Relaxed structures from a DFT study of these cases:
- a 2-atom Ru cluster on bare ZrN(100)
- a single Ru adatom on bare ZrN(100)
- a 3-atom Ru cluster on bare ZrN(100)
- a 4-atom Ru cluster on bare ZrN(100)
- a 5-atom Ru cluster on bare ZrN(100)
- a 6-atom Ru cluster on bare ZrN(100)

They can include metastable forms and reference structures, such as a clean host or a free molecule. Learned potentials proposed many of the starting structures, and made any amorphous part.

A slab (N52RuZr52), relaxed in r2SCAN+rVV10 with the first 52 atoms held:
105
Lattice="11.6696 0 0 0 11.6696 0 0 0 25.4" pbc="T T F"
N 0 0 2
Zr 2.244 0.449 2
N 4.488 0.898 2
Zr 6.732 1.346 2
N 8.977 1.795 2
Zr 11.221 2.244 2
N 1.795 2.693 2
Zr 4.04 3.142 2
N 6.284 3.591 2
Zr 8.528 4.04 2
N 10.772 4.488 2
Zr 1.346 4.937 2
N 3.591 5.386 2
Zr 5.835 5.835 2
N 8.079 6.284 2
Zr 10.323 6.732 2
N 0.898 7.181 2
Zr 3.142 7.63 2
N 5.386 8.079 2
Zr 7.63 8.528 2
N 9.874 8.977 2
Zr 0.449 9.425 2
N 2.693 9.874 2
Zr 4.937 10.323 2
N 7.181 10.772 2
Zr 9.425 11.221 2
Zr 0 0 4.289
N 2.244 0.449 4.289
Zr 4.488 0.898 4.289
N 6.732 1.346 4.289
Zr 8.977 1.795 4.289
N 11.221 2.244 4.289
Zr 1.795 2.693 4.289
N 4.04 3.142 4.289
Zr 6.284 3.591 4.289
N 8.528 4.04 4.289
Zr 10.772 4.488 4.289
N 1.346 4.937 4.289
Zr 3.591 5.386 4.289
N 5.835 5.835 4.289
Zr 8.079 6.284 4.289
N 10.323 6.732 4.289
Zr 0.898 7.181 4.289
N 3.142 7.63 4.289
Zr 5.386 8.079 4.289
N 7.63 8.528 4.289
Zr 9.874 8.977 4.289
N 0.449 9.425 4.289
Zr 2.693 9.874 4.289
N 4.937 10.323 4.289
Zr 7.181 10.772 4.289
N 9.425 11.221 4.289
Zr 0.449 9.426 6.549
Zr 2.237 0.439 6.573
N 4.482 0.894 6.609
Zr 6.731 1.348 6.58
N 8.98 1.789 6.609
Zr 11.221 2.242 6.573
N 1.795 2.689 6.611
Zr 4.041 3.144 6.58
N 6.284 3.591 6.6
Zr 8.526 4.038 6.58
N 10.772 4.492 6.612
Zr 1.347 4.939 6.573
N 3.587 5.392 6.609
Zr 5.836 5.833 6.58
N 8.085 6.287 6.609
Zr 10.329 6.743 6.573
Zr 3.132 7.636 6.573
N 5.382 8.079 6.612
Zr 7.632 8.528 6.573
Zr 4.935 10.323 6.573
N 7.185 10.772 6.612
Zr 9.436 11.214 6.573
N 11.668 0.004 6.66
N 0.899 7.177 6.66
N 9.87 8.975 6.66
N 2.697 9.876 6.66
N 0.45 9.425 8.635
Zr 4.495 0.911 8.776
Zr 8.963 1.802 8.776
Zr 1.801 2.703 8.775
Zr 6.284 3.591 8.778
Zr 10.766 4.479 8.775
Zr 3.604 5.38 8.776
Zr 8.072 6.27 8.776
Zr 5.396 8.073 8.775
Zr 7.171 10.778 8.774
N 2.254 0.468 8.871
N 6.736 1.345 8.93
N 11.226 2.224 8.922
N 4.038 3.139 8.93
N 8.53 4.043 8.93
N 1.341 4.956 8.923
N 5.832 5.837 8.931
N 10.313 6.714 8.872
Zr 0.897 7.182 8.89
N 3.16 7.62 8.873
N 7.649 8.533 8.922
Zr 9.876 8.977 8.893
Zr 2.693 9.874 8.89
N 4.918 10.318 8.923
N 9.405 11.232 8.87
Zr 0.001 11.667 8.893
Ru 0.442 9.431 10.569

A slab (N52RuZr52), relaxed in RPBE with the first 52 atoms held:
105
Lattice="11.6696 0 0 0 11.6696 0 0 0 25.4" pbc="T T F"
N 0 0 2
Zr 2.244 0.449 2
N 4.488 0.898 2
Zr 6.732 1.346 2
N 8.977 1.795 2
Zr 11.221 2.244 2
N 1.795 2.693 2
Zr 4.04 3.142 2
N 6.284 3.591 2
Zr 8.528 4.04 2
N 10.772 4.488 2
Zr 1.346 4.937 2
N 3.591 5.386 2
Zr 5.835 5.835 2
N 8.079 6.284 2
Zr 10.323 6.732 2
N 0.898 7.181 2
Zr 3.142 7.63 2
N 5.386 8.079 2
Zr 7.63 8.528 2
N 9.874 8.977 2
Zr 0.449 9.425 2
N 2.693 9.874 2
Zr 4.937 10.323 2
N 7.181 10.772 2
Zr 9.425 11.221 2
Zr 0 0 4.289
N 2.244 0.449 4.289
Zr 4.488 0.898 4.289
N 6.732 1.346 4.289
Zr 8.977 1.795 4.289
N 11.221 2.244 4.289
Zr 1.795 2.693 4.289
N 4.04 3.142 4.289
Zr 6.284 3.591 4.289
N 8.528 4.04 4.289
Zr 10.772 4.488 4.289
N 1.346 4.937 4.289
Zr 3.591 5.386 4.289
N 5.835 5.835 4.289
Zr 8.079 6.284 4.289
N 10.323 6.732 4.289
Zr 0.898 7.181 4.289
N 3.142 7.63 4.289
Zr 5.386 8.079 4.289
N 7.63 8.528 4.289
Zr 9.874 8.977 4.289
N 0.449 9.425 4.289
Zr 2.693 9.874 4.289
N 4.937 10.323 4.289
Zr 7.181 10.772 4.289
N 9.425 11.221 4.289
Zr 2.239 0.442 6.615
N 4.483 0.895 6.637
Zr 6.731 1.348 6.62
N 8.979 1.79 6.637
Zr 11.22 2.243 6.611
N 1.795 2.69 6.639
Zr 4.041 3.143 6.62
N 6.284 3.591 6.63
Zr 8.527 4.038 6.62
N 10.772 4.491 6.639
Zr 1.347 4.938 6.611
N 3.588 5.391 6.637
Zr 5.836 5.834 6.62
N 8.084 6.286 6.637
Zr 10.328 6.74 6.615
Zr 3.135 7.635 6.615
N 5.383 8.079 6.639
Zr 7.632 8.527 6.611
Zr 0.449 9.426 6.595
Zr 4.936 10.324 6.611
N 7.184 10.772 6.639
Zr 9.433 11.216 6.615
N 11.668 0.002 6.691
N 0.899 7.179 6.69
N 9.872 8.975 6.69
N 2.695 9.876 6.69
N 0.45 9.425 8.714
Zr 4.496 0.913 8.831
Zr 8.961 1.803 8.831
Zr 1.803 2.704 8.829
Zr 6.284 3.591 8.834
Zr 10.765 4.477 8.829
Zr 3.606 5.379 8.831
Zr 8.072 6.269 8.831
Zr 5.397 8.072 8.829
Zr 7.17 10.779 8.829
Zr 11.668 0.006 8.947
Zr 0.9 7.175 8.946
Zr 9.868 8.975 8.947
Zr 2.7 9.876 8.946
N 2.256 0.47 8.951
N 6.735 1.345 9.009
N 11.225 2.228 9.004
N 4.038 3.139 9.009
N 8.529 4.042 9.01
N 1.342 4.953 9.005
N 5.832 5.836 9.01
N 10.311 6.712 8.951
N 3.162 7.618 8.952
N 7.646 8.533 9.004
N 4.921 10.319 9.005
N 9.404 11.233 8.951
Ru 0.445 9.429 10.666

A slab (N52RuZr52), relaxed in PBEsol with the first 52 atoms held:
105
Lattice="11.6696 0 0 0 11.6696 0 0 0 25.4" pbc="T T F"
N 0 0 2
Zr 2.244 0.449 2
N 4.488 0.898 2
Zr 6.732 1.346 2
N 8.977 1.795 2
Zr 11.221 2.244 2
N 1.795 2.693 2
Zr 4.04 3.142 2
N 6.284 3.591 2
Zr 8.528 4.04 2
N 10.772 4.488 2
Zr 1.346 4.937 2
N 3.591 5.386 2
Zr 5.835 5.835 2
N 8.079 6.284 2
Zr 10.323 6.732 2
N 0.898 7.181 2
Zr 3.142 7.63 2
N 5.386 8.079 2
Zr 7.63 8.528 2
N 9.874 8.977 2
Zr 0.449 9.425 2
N 2.693 9.874 2
Zr 4.937 10.323 2
N 7.181 10.772 2
Zr 9.425 11.221 2
Zr 0 0 4.289
N 2.244 0.449 4.289
Zr 4.488 0.898 4.289
N 6.732 1.346 4.289
Zr 8.977 1.795 4.289
N 11.221 2.244 4.289
Zr 1.795 2.693 4.289
N 4.04 3.142 4.289
Zr 6.284 3.591 4.289
N 8.528 4.04 4.289
Zr 10.772 4.488 4.289
N 1.346 4.937 4.289
Zr 3.591 5.386 4.289
N 5.835 5.835 4.289
Zr 8.079 6.284 4.289
N 10.323 6.732 4.289
Zr 0.898 7.181 4.289
N 3.142 7.63 4.289
Zr 5.386 8.079 4.289
N 7.63 8.528 4.289
Zr 9.874 8.977 4.289
N 0.449 9.425 4.289
Zr 2.693 9.874 4.289
N 4.937 10.323 4.289
Zr 7.181 10.772 4.289
N 9.425 11.221 4.289
Zr 11.221 2.243 6.55
Zr 1.347 4.938 6.55
Zr 7.631 8.528 6.55
Zr 0.449 9.425 6.537
Zr 4.936 10.323 6.55
N 11.668 0.004 6.623
Zr 2.238 0.44 6.554
N 4.484 0.895 6.581
Zr 6.731 1.348 6.555
N 8.979 1.791 6.581
N 1.796 2.691 6.582
Zr 4.041 3.143 6.555
N 6.284 3.591 6.574
Zr 8.526 4.038 6.555
N 10.772 4.491 6.582
N 3.588 5.39 6.581
Zr 5.836 5.833 6.555
N 8.083 6.286 6.581
Zr 10.329 6.742 6.554
N 0.899 7.177 6.623
Zr 3.133 7.636 6.555
N 5.384 8.079 6.582
N 9.87 8.975 6.623
N 2.697 9.876 6.623
N 7.184 10.772 6.582
Zr 9.435 11.215 6.554
N 0.45 9.425 8.614
Zr 4.493 0.911 8.728
Zr 8.963 1.801 8.728
Zr 1.802 2.701 8.726
Zr 6.284 3.591 8.73
Zr 10.765 4.48 8.726
Zr 3.604 5.381 8.728
Zr 8.074 6.271 8.728
Zr 5.394 8.072 8.726
Zr 7.173 10.779 8.726
Zr -0.001 0.005 8.829
N 2.257 0.471 8.843
N 10.31 6.71 8.843
Zr 0.899 7.175 8.827
N 3.163 7.617 8.843
Zr 9.869 8.975 8.829
Zr 2.699 9.876 8.827
N 9.403 11.234 8.842
N 6.735 1.347 8.884
N 11.225 2.229 8.879
N 4.039 3.139 8.884
N 8.528 4.042 8.884
N 1.342 4.953 8.88
N 5.832 5.835 8.885
N 7.646 8.532 8.879
N 4.922 10.319 8.88
Ru 0.445 9.429 10.514

A slab (N52Ru2Zr52, net moment 0.6 μB), relaxed in r2SCAN+rVV10 with the first 52 atoms held:
106
Lattice="11.6696 0 0 0 11.6696 0 0 0 25.4" pbc="T T F"
N 0 0 2
Zr 2.244 0.449 2
N 4.488 0.898 2
Zr 6.732 1.346 2
N 8.977 1.795 2
Zr 11.221 2.244 2
N 1.795 2.693 2
Zr 4.04 3.142 2
N 6.284 3.591 2
Zr 8.528 4.04 2
N 10.772 4.488 2
Zr 1.346 4.937 2
N 3.591 5.386 2
Zr 5.835 5.835 2
N 8.079 6.284 2
Zr 10.323 6.732 2
N 0.898 7.181 2
Zr 3.142 7.63 2
N 5.386 8.079 2
Zr 7.63 8.528 2
N 9.874 8.977 2
Zr 0.449 9.425 2
N 2.693 9.874 2
Zr 4.937 10.323 2
N 7.181 10.772 2
Zr 9.425 11.221 2
Zr 0 0 4.289
N 2.244 0.449 4.289
Zr 4.488 0.898 4.289
N 6.732 1.346 4.289
Zr 8.977 1.795 4.289
N 11.221 2.244 4.289
Zr 1.795 2.693 4.289
N 4.04 3.142 4.289
Zr 6.284 3.591 4.289
N 8.528 4.04 4.289
Zr 10.772 4.488 4.289
N 1.346 4.937 4.289
Zr 3.591 5.386 4.289
N 5.835 5.835 4.289
Zr 8.079 6.284 4.289
N 10.323 6.732 4.289
Zr 0.898 7.181 4.289
N 3.142 7.63 4.289
Zr 5.386 8.079 4.289
N 7.63 8.528 4.289
Zr 9.874 8.977 4.289
N 0.449 9.425 4.289
Zr 2.693 9.874 4.289
N 4.937 10.323 4.289
Zr 7.181 10.772 4.289
N 9.425 11.221 4.289
Zr 2.255 0.442 6.577
N 4.495 0.908 6.639
Zr 6.727 1.334 6.558
N 8.977 1.795 6.627
Zr 11.233 2.237 6.57
Zr 4.033 3.134 6.56
N 6.279 3.587 6.616
Zr 8.532 4.045 6.582
N 10.776 4.477 6.602
Zr 1.345 4.926 6.576
N 3.591 5.386 6.632
Zr 5.837 5.846 6.576
N 8.075 6.295 6.602
Zr 10.319 6.726 6.582
N 0.902 7.185 6.616
Zr 3.148 7.638 6.56
Zr 7.618 8.535 6.57
N 9.873 8.977 6.627
Zr 0.454 9.437 6.558
N 2.687 9.864 6.638
Zr 4.927 10.33 6.577
Zr 9.425 11.221 6.575
N 1.797 2.691 6.661
N 5.384 8.08 6.661
N 7.185 10.775 6.666
N 11.666 11.667 6.666
N 2.233 0.454 8.669
N 4.948 10.318 8.668
Zr 8.977 1.812 8.782
Zr 6.303 3.619 8.77
Zr 10.762 4.495 8.776
Zr 3.591 5.386 8.785
Zr 8.089 6.277 8.777
Zr 0.878 7.152 8.77
Zr 9.874 8.96 8.782
Zr 0.001 0.004 8.901
N 6.742 1.375 8.86
N 11.209 2.248 8.869
Zr 1.789 2.691 8.897
N 4.061 3.16 8.862
N 8.533 4.035 8.936
N 1.351 4.922 8.932
N 5.83 5.85 8.932
N 10.318 6.737 8.936
N 3.121 7.612 8.862
Zr 5.392 8.081 8.898
N 7.642 8.524 8.869
N 0.44 9.397 8.86
Zr 7.181 10.768 8.902
N 9.425 11.221 8.928
Zr 4.503 0.92 8.951
Zr 2.678 9.851 8.951
Ru 2.435 0.322 10.592
Ru 4.751 10.446 10.591

A slab (N52Ru2Zr52, net moment 2.3 μB), relaxed in r2SCAN+rVV10 with the first 52 atoms held:
106
Lattice="11.6696 0 0 0 11.6696 0 0 0 25.4" pbc="T T F"
N 0 0 2
Zr 2.244 0.449 2
N 4.488 0.898 2
Zr 6.732 1.346 2
N 8.977 1.795 2
Zr 11.221 2.244 2
N 1.795 2.693 2
Zr 4.04 3.142 2
N 6.284 3.591 2
Zr 8.528 4.04 2
N 10.772 4.488 2
Zr 1.346 4.937 2
N 3.591 5.386 2
Zr 5.835 5.835 2
N 8.079 6.284 2
Zr 10.323 6.732 2
N 0.898 7.181 2
Zr 3.142 7.63 2
N 5.386 8.079 2
Zr 7.63 8.528 2
N 9.874 8.977 2
Zr 0.449 9.425 2
N 2.693 9.874 2
Zr 4.937 10.323 2
N 7.181 10.772 2
Zr 9.425 11.221 2
Zr 0 0 4.289
N 2.244 0.449 4.289
Zr 4.488 0.898 4.289
N 6.732 1.346 4.289
Zr 8.977 1.795 4.289
N 11.221 2.244 4.289
Zr 1.795 2.693 4.289
N 4.04 3.142 4.289
Zr 6.284 3.591 4.289
N 8.528 4.04 4.289
Zr 10.772 4.488 4.289
N 1.346 4.937 4.289
Zr 3.591 5.386 4.289
N 5.835 5.835 4.289
Zr 8.079 6.284 4.289
N 10.323 6.732 4.289
Zr 0.898 7.181 4.289
N 3.142 7.63 4.289
Zr 5.386 8.079 4.289
N 7.63 8.528 4.289
Zr 9.874 8.977 4.289
N 0.449 9.425 4.289
Zr 2.693 9.874 4.289
N 4.937 10.323 4.289
Zr 7.181 10.772 4.289
N 9.425 11.221 4.289
Zr 2.231 0.458 6.565
N 4.483 0.896 6.62
Zr 6.739 1.35 6.578
Zr 11.221 2.244 6.571
Zr 4.032 3.139 6.577
N 6.289 3.593 6.62
Zr 8.541 4.031 6.565
Zr 1.338 4.924 6.565
N 3.581 5.383 6.614
Zr 5.833 5.836 6.581
N 8.082 6.274 6.613
Zr 10.326 6.726 6.578
N 0.9 7.175 6.62
Zr 3.143 7.632 6.581
N 5.386 8.079 6.598
Zr 7.629 8.526 6.581
N 9.872 8.982 6.62
Zr 0.446 9.432 6.578
N 2.689 9.884 6.614
Zr 4.939 10.322 6.581
N 7.191 10.775 6.613
Zr 9.434 11.233 6.566
N 8.971 1.794 6.656
N 1.801 2.695 6.658
N 10.77 4.494 6.657
N 0.002 11.664 6.656
N 11.217 2.242 8.635
N 2.272 0.434 8.84
Zr 4.497 0.893 8.78
Zr 6.275 3.596 8.78
N 8.501 4.054 8.841
N 1.361 4.965 8.839
Zr 3.601 5.4 8.777
Zr 8.065 6.294 8.777
Zr 0.903 7.19 8.78
Zr 5.386 8.079 8.777
Zr 9.869 8.968 8.78
Zr 2.707 9.864 8.777
Zr 7.171 10.758 8.777
N 9.411 11.194 8.842
Zr 11.667 0.013 8.919
N 6.746 1.35 8.928
Zr 8.989 1.797 8.917
Zr 1.781 2.691 8.922
N 4.024 3.138 8.926
Zr 10.774 4.475 8.92
N 5.841 5.83 8.93
N 10.327 6.718 8.927
N 3.137 7.624 8.93
N 7.635 8.534 8.93
N 0.445 9.44 8.927
N 4.931 10.328 8.93
Ru 11.24 2.256 10.634
Ru 11.389 2.349 12.861

A slab (N52Ru2Zr52), relaxed in RPBE with the first 52 atoms held:
106
Lattice="11.6696 0 0 0 11.6696 0 0 0 25.4" pbc="T T F"
N 0 0 2
Zr 2.244 0.449 2
N 4.488 0.898 2
Zr 6.732 1.346 2
N 8.977 1.795 2
Zr 11.221 2.244 2
N 1.795 2.693 2
Zr 4.04 3.142 2
N 6.284 3.591 2
Zr 8.528 4.04 2
N 10.772 4.488 2
Zr 1.346 4.937 2
N 3.591 5.386 2
Zr 5.835 5.835 2
N 8.079 6.284 2
Zr 10.323 6.732 2
N 0.898 7.181 2
Zr 3.142 7.63 2
N 5.386 8.079 2
Zr 7.63 8.528 2
N 9.874 8.977 2
Zr 0.449 9.425 2
N 2.693 9.874 2
Zr 4.937 10.323 2
N 7.181 10.772 2
Zr 9.425 11.221 2
Zr 0 0 4.289
N 2.244 0.449 4.289
Zr 4.488 0.898 4.289
N 6.732 1.346 4.289
Zr 8.977 1.795 4.289
N 11.221 2.244 4.289
Zr 1.795 2.693 4.289
N 4.04 3.142 4.289
Zr 6.284 3.591 4.289
N 8.528 4.04 4.289
Zr 10.772 4.488 4.289
N 1.346 4.937 4.289
Zr 3.591 5.386 4.289
N 5.835 5.835 4.289
Zr 8.079 6.284 4.289
N 10.323 6.732 4.289
Zr 0.898 7.181 4.289
N 3.142 7.63 4.289
Zr 5.386 8.079 4.289
N 7.63 8.528 4.289
Zr 9.874 8.977 4.289
N 0.449 9.425 4.289
Zr 2.693 9.874 4.289
N 4.937 10.323 4.289
Zr 7.181 10.772 4.289
N 9.425 11.221 4.289
Zr 2.255 0.442 6.621
Zr 6.728 1.339 6.596
Zr 11.231 2.239 6.612
Zr 4.035 3.136 6.598
N 6.28 3.589 6.638
Zr 8.532 4.044 6.619
N 10.775 4.48 6.63
Zr 1.345 4.927 6.615
Zr 5.837 5.845 6.615
N 8.076 6.293 6.63
Zr 10.319 6.728 6.619
N 0.901 7.183 6.638
Zr 3.147 7.636 6.598
Zr 7.62 8.533 6.612
Zr 0.453 9.433 6.596
Zr 4.926 10.33 6.621
Zr 9.425 11.221 6.612
N 4.494 0.906 6.674
N 8.977 1.795 6.651
N 1.798 2.689 6.689
N 3.591 5.386 6.657
N 5.384 8.083 6.689
N 9.874 8.977 6.651
N 2.688 9.866 6.674
N 7.182 10.775 6.694
N -0.001 11.667 6.694
N 2.233 0.454 8.746
N 4.948 10.318 8.746
Zr 8.977 1.814 8.834
Zr 6.304 3.622 8.821
Zr 10.762 4.493 8.832
Zr 3.591 5.386 8.836
Zr 8.089 6.279 8.832
Zr 0.878 7.15 8.821
Zr 9.874 8.958 8.834
Zr 11.657 0.002 8.949
N 6.743 1.376 8.939
Zr 1.785 2.703 8.946
N 4.062 3.161 8.94
N 3.119 7.611 8.94
Zr 5.396 8.069 8.947
N 0.438 9.396 8.939
Zr 7.194 10.77 8.949
Zr 4.51 0.93 9.011
N 11.208 2.249 8.953
N 8.533 4.037 9.013
N 1.35 4.925 9.015
N 5.831 5.847 9.016
N 10.318 6.735 9.013
N 7.643 8.523 8.953
Zr 2.672 9.842 9.011
N 9.425 11.221 9.014
Ru 2.425 0.33 10.684
Ru 4.759 10.441 10.684

A slab (N52Ru2Zr52), relaxed in PBEsol with the first 52 atoms held:
106
Lattice="11.6696 0 0 0 11.6696 0 0 0 25.4" pbc="T T F"
N 0 0 2
Zr 2.244 0.449 2
N 4.488 0.898 2
Zr 6.732 1.346 2
N 8.977 1.795 2
Zr 11.221 2.244 2
N 1.795 2.693 2
Zr 4.04 3.142 2
N 6.284 3.591 2
Zr 8.528 4.04 2
N 10.772 4.488 2
Zr 1.346 4.937 2
N 3.591 5.386 2
Zr 5.835 5.835 2
N 8.079 6.284 2
Zr 10.323 6.732 2
N 0.898 7.181 2
Zr 3.142 7.63 2
N 5.386 8.079 2
Zr 7.63 8.528 2
N 9.874 8.977 2
Zr 0.449 9.425 2
N 2.693 9.874 2
Zr 4.937 10.323 2
N 7.181 10.772 2
Zr 9.425 11.221 2
Zr 0 0 4.289
N 2.244 0.449 4.289
Zr 4.488 0.898 4.289
N 6.732 1.346 4.289
Zr 8.977 1.795 4.289
N 11.221 2.244 4.289
Zr 1.795 2.693 4.289
N 4.04 3.142 4.289
Zr 6.284 3.591 4.289
N 8.528 4.04 4.289
Zr 10.772 4.488 4.289
N 1.346 4.937 4.289
Zr 3.591 5.386 4.289
N 5.835 5.835 4.289
Zr 8.079 6.284 4.289
N 10.323 6.732 4.289
Zr 0.898 7.181 4.289
N 3.142 7.63 4.289
Zr 5.386 8.079 4.289
N 7.63 8.528 4.289
Zr 9.874 8.977 4.289
N 0.449 9.425 4.289
Zr 2.693 9.874 4.289
N 4.937 10.323 4.289
Zr 7.181 10.772 4.289
N 9.425 11.221 4.289
Zr 6.729 1.338 6.539
Zr 4.034 3.136 6.541
Zr 3.148 7.636 6.541
Zr 0.452 9.434 6.539
Zr 2.252 0.444 6.57
N 4.493 0.906 6.605
N 8.977 1.796 6.591
Zr 11.23 2.24 6.553
N 1.797 2.692 6.618
N 6.283 3.59 6.583
Zr 8.534 4.044 6.553
N 10.775 4.483 6.576
Zr 1.347 4.926 6.554
N 3.591 5.386 6.594
Zr 5.835 5.846 6.554
N 8.076 6.29 6.576
Zr 10.317 6.728 6.553
N 0.899 7.182 6.583
N 5.385 8.08 6.618
Zr 7.621 8.532 6.553
N 9.874 8.976 6.591
N 2.688 9.866 6.605
Zr 4.929 10.328 6.57
N 7.184 10.775 6.621
Zr 9.425 11.221 6.557
N 11.667 11.667 6.62
N 2.225 0.46 8.664
Zr 8.978 1.811 8.733
Zr 6.302 3.619 8.722
Zr 10.764 4.49 8.73
Zr 3.591 5.386 8.734
Zr 8.087 6.283 8.73
Zr 0.879 7.153 8.722
Zr 9.873 8.961 8.733
N 4.956 10.312 8.664
Zr 11.652 0.002 8.819
N 6.747 1.381 8.83
Zr 1.785 2.707 8.818
N 4.064 3.167 8.832
N 3.117 7.606 8.832
Zr 5.396 8.065 8.818
N 0.434 9.392 8.83
Zr 7.199 10.771 8.819
Zr 4.519 0.943 8.878
N 11.208 2.251 8.851
N 8.534 4.04 8.884
N 1.346 4.929 8.888
N 5.835 5.844 8.888
N 10.316 6.732 8.884
N 7.643 8.521 8.851
Zr 2.663 9.829 8.878
N 9.425 11.221 8.891
Ru 2.487 0.291 10.54
Ru 4.694 10.483 10.539

A slab (N52Ru2Zr52, net moment 2.5 μB), relaxed in RPBE with the first 52 atoms held:
106
Lattice="11.6696 0 0 0 11.6696 0 0 0 25.4" pbc="T T F"
N 0 0 2
Zr 2.244 0.449 2
N 4.488 0.898 2
Zr 6.732 1.346 2
N 8.977 1.795 2
Zr 11.221 2.244 2
N 1.795 2.693 2
Zr 4.04 3.142 2
N 6.284 3.591 2
Zr 8.528 4.04 2
N 10.772 4.488 2
Zr 1.346 4.937 2
N 3.591 5.386 2
Zr 5.835 5.835 2
N 8.079 6.284 2
Zr 10.323 6.732 2
N 0.898 7.181 2
Zr 3.142 7.63 2
N 5.386 8.079 2
Zr 7.63 8.528 2
N 9.874 8.977 2
Zr 0.449 9.425 2
N 2.693 9.874 2
Zr 4.937 10.323 2
N 7.181 10.772 2
Zr 9.425 11.221 2
Zr 0 0 4.289
N 2.244 0.449 4.289
Zr 4.488 0.898 4.289
N 6.732 1.346 4.289
Zr 8.977 1.795 4.289
N 11.221 2.244 4.289
Zr 1.795 2.693 4.289
N 4.04 3.142 4.289
Zr 6.284 3.591 4.289
N 8.528 4.04 4.289
Zr 10.772 4.488 4.289
N 1.346 4.937 4.289
Zr 3.591 5.386 4.289
N 5.835 5.835 4.289
Zr 8.079 6.284 4.289
N 10.323 6.732 4.289
Zr 0.898 7.181 4.289
N 3.142 7.63 4.289
Zr 5.386 8.079 4.289
N 7.63 8.528 4.289
Zr 9.874 8.977 4.289
N 0.449 9.425 4.289
Zr 2.693 9.874 4.289
N 4.937 10.323 4.289
Zr 7.181 10.772 4.289
N 9.425 11.221 4.289
Zr 2.234 0.456 6.606
N 4.484 0.897 6.647
Zr 6.739 1.349 6.617
Zr 11.221 2.244 6.62
Zr 4.033 3.14 6.616
N 6.288 3.592 6.647
Zr 8.538 4.033 6.607
Zr 1.34 4.927 6.606
N 3.583 5.383 6.642
Zr 5.834 5.836 6.621
N 8.082 6.276 6.642
Zr 10.325 6.726 6.617
N 0.899 7.177 6.647
Zr 3.143 7.631 6.621
N 5.386 8.079 6.629
Zr 7.629 8.527 6.621
N 9.873 8.98 6.647
Zr 0.447 9.432 6.616
N 2.69 9.882 6.642
Zr 4.938 10.322 6.621
N 7.189 10.775 6.642
Zr 9.432 11.23 6.607
N 8.974 1.794 6.684
N 1.798 2.694 6.686
N 10.771 4.491 6.685
N 0.001 11.667 6.685
N 11.217 2.242 8.719
Zr 4.498 0.892 8.834
Zr 6.274 3.596 8.834
Zr 3.602 5.401 8.833
Zr 8.064 6.294 8.833
Zr 0.903 7.191 8.834
Zr 5.386 8.079 8.834
Zr 9.869 8.967 8.835
Zr 2.708 9.863 8.833
Zr 7.17 10.758 8.833
N 2.27 0.435 8.925
N 8.502 4.053 8.927
N 1.361 4.963 8.923
N 9.412 11.196 8.928
Zr 0 0.004 8.968
N 6.741 1.35 9.008
Zr 8.98 1.795 8.966
Zr 1.79 2.693 8.973
N 4.03 3.139 9.007
Zr 10.772 4.483 8.97
N 5.839 5.832 9.008
N 10.327 6.723 9.007
N 3.139 7.625 9.008
N 7.633 8.532 9.008
N 0.446 9.434 9.008
N 4.933 10.326 9.008
Ru 11.241 2.257 10.744
Ru 11.357 2.33 12.999

A slab (N52Ru2Zr52, net moment 2.3 μB), relaxed in PBEsol with the first 52 atoms held:
106
Lattice="11.6696 0 0 0 11.6696 0 0 0 25.4" pbc="T T F"
N 0 0 2
Zr 2.244 0.449 2
N 4.488 0.898 2
Zr 6.732 1.346 2
N 8.977 1.795 2
Zr 11.221 2.244 2
N 1.795 2.693 2
Zr 4.04 3.142 2
N 6.284 3.591 2
Zr 8.528 4.04 2
N 10.772 4.488 2
Zr 1.346 4.937 2
N 3.591 5.386 2
Zr 5.835 5.835 2
N 8.079 6.284 2
Zr 10.323 6.732 2
N 0.898 7.181 2
Zr 3.142 7.63 2
N 5.386 8.079 2
Zr 7.63 8.528 2
N 9.874 8.977 2
Zr 0.449 9.425 2
N 2.693 9.874 2
Zr 4.937 10.323 2
N 7.181 10.772 2
Zr 9.425 11.221 2
Zr 0 0 4.289
N 2.244 0.449 4.289
Zr 4.488 0.898 4.289
N 6.732 1.346 4.289
Zr 8.977 1.795 4.289
N 11.221 2.244 4.289
Zr 1.795 2.693 4.289
N 4.04 3.142 4.289
Zr 6.284 3.591 4.289
N 8.528 4.04 4.289
Zr 10.772 4.488 4.289
N 1.346 4.937 4.289
Zr 3.591 5.386 4.289
N 5.835 5.835 4.289
Zr 8.079 6.284 4.289
N 10.323 6.732 4.289
Zr 0.898 7.181 4.289
N 3.142 7.63 4.289
Zr 5.386 8.079 4.289
N 7.63 8.528 4.289
Zr 9.874 8.977 4.289
N 0.449 9.425 4.289
Zr 2.693 9.874 4.289
N 4.937 10.323 4.289
Zr 7.181 10.772 4.289
N 9.425 11.221 4.289
Zr 2.232 0.457 6.548
Zr 8.539 4.032 6.549
Zr 1.339 4.925 6.548
Zr 9.433 11.232 6.549
N 4.485 0.896 6.589
Zr 6.739 1.349 6.555
N 8.972 1.794 6.616
Zr 11.221 2.244 6.558
N 1.8 2.695 6.618
Zr 4.032 3.139 6.554
N 6.287 3.592 6.588
N 10.771 4.493 6.617
N 3.585 5.384 6.585
Zr 5.834 5.836 6.555
N 8.081 6.278 6.585
Zr 10.326 6.726 6.554
N 0.899 7.178 6.589
Zr 3.143 7.631 6.555
N 5.386 8.079 6.573
Zr 7.629 8.527 6.555
N 9.873 8.98 6.588
Zr 0.446 9.432 6.554
N 2.691 9.881 6.585
Zr 4.938 10.322 6.555
N 7.187 10.774 6.585
N 0.002 11.665 6.617
N 11.216 2.241 8.627
Zr 4.495 0.892 8.732
Zr 6.276 3.596 8.732
Zr 3.599 5.399 8.73
Zr 8.066 6.292 8.73
Zr 0.903 7.188 8.732
Zr 5.386 8.079 8.729
Zr 9.869 8.97 8.732
Zr 2.706 9.865 8.73
Zr 7.172 10.759 8.73
Zr -0.001 0.004 8.844
N 2.272 0.433 8.823
Zr 8.98 1.796 8.842
Zr 1.79 2.692 8.848
N 8.499 4.055 8.824
Zr 10.772 4.483 8.846
N 1.362 4.966 8.822
N 9.41 11.193 8.825
N 6.739 1.349 8.882
N 4.032 3.139 8.881
N 5.838 5.832 8.883
N 10.325 6.725 8.881
N 3.139 7.626 8.882
N 7.632 8.531 8.883
N 0.446 9.432 8.882
N 4.933 10.325 8.882
Ru 11.244 2.259 10.591
Ru 11.412 2.363 12.787
